Relaxed surfaces of V3C2Cd4 (R-3m)

Miller indices refer to the conventional cell with roughly a = 3.0 Å, c = 52.0 Å. A slab's termination, or an adsorbate's site, needn't be the most stable one. Unless it was free, the lattice is the bulk crystal's, which may come from another functional.

A (0001) slab (2 C, 4 Cd and 3 V atoms), relaxed in r2SCAN:
9
Lattice="3.0004 0 0 -1.5002 2.5984 0 0 0 28.8624" pbc="T T F"
Cd 0 0 7.134
Cd 0 1.732 9.868
V 0 0 12.24
C 1.5 0.866 13.194
V 0 1.732 14.431
C 0 0 15.669
V 1.5 0.866 16.622
Cd 0 1.732 18.994
Cd 1.5 0.866 21.728

A (0001) slab with O added as an adsorbate (6 C, 12 Cd, 1 O and 9 V atoms), relaxed in r2SCAN with the first 21 atoms held:
28
Lattice="0 5.1969 0 -4.5006 2.5984 0 0 0 28.8624" pbc="T T F"
Cd 0 0 5.884
Cd -1.5 2.598 5.884
Cd -3 5.197 5.884
Cd -3 1.732 8.618
Cd 0 1.732 8.618
Cd -1.5 4.331 8.618
V 0 0 10.99
V -1.5 2.598 10.99
V -3 5.197 10.99
C -1.5 0.866 11.944
C -3 3.465 11.944
C 0 3.465 11.944
V -3 1.732 13.181
V 0 1.732 13.181
V -1.5 4.331 13.181
C 0 0 14.419
C -1.5 2.598 14.419
C -3 5.197 14.419
V -1.5 0.866 15.372
V -3 3.465 15.372
V 0 3.465 15.372
Cd -3 1.732 17.675
Cd 0 1.732 17.769
Cd -1.5 4.331 17.769
Cd -1.332 0.769 20.555
Cd -0.168 3.368 20.555
Cd -3 3.659 20.555
O -3 1.732 21.44

A (0001) slab with O added as an adsorbate (6 C, 12 Cd, 1 O and 9 V atoms), relaxed in r2SCAN with the first 21 atoms held:
28
Lattice="0 5.1969 0 -4.5006 2.5984 0 0 0 28.8624" pbc="T T F"
Cd 0 0 5.884
Cd -1.5 2.598 5.884
Cd -3 5.197 5.884
Cd -3 1.732 8.618
Cd 0 1.732 8.618
Cd -1.5 4.331 8.618
V 0 0 10.99
V -1.5 2.598 10.99
V -3 5.197 10.99
C -1.5 0.866 11.944
C -3 3.465 11.944
C 0 3.465 11.944
V -3 1.732 13.181
V 0 1.732 13.181
V -1.5 4.331 13.181
C 0 0 14.419
C -1.5 2.598 14.419
C -3 5.197 14.419
V -1.5 0.866 15.372
V -3 3.465 15.372
V 0 3.465 15.372
Cd -0.001 1.726 17.739
Cd -1.498 4.332 17.733
Cd -3.006 6.932 17.739
Cd -0.009 3.282 20.591
Cd -1.663 6.147 20.591
Cd -2.853 3.55 20.658
O -0.022 5.184 21.538
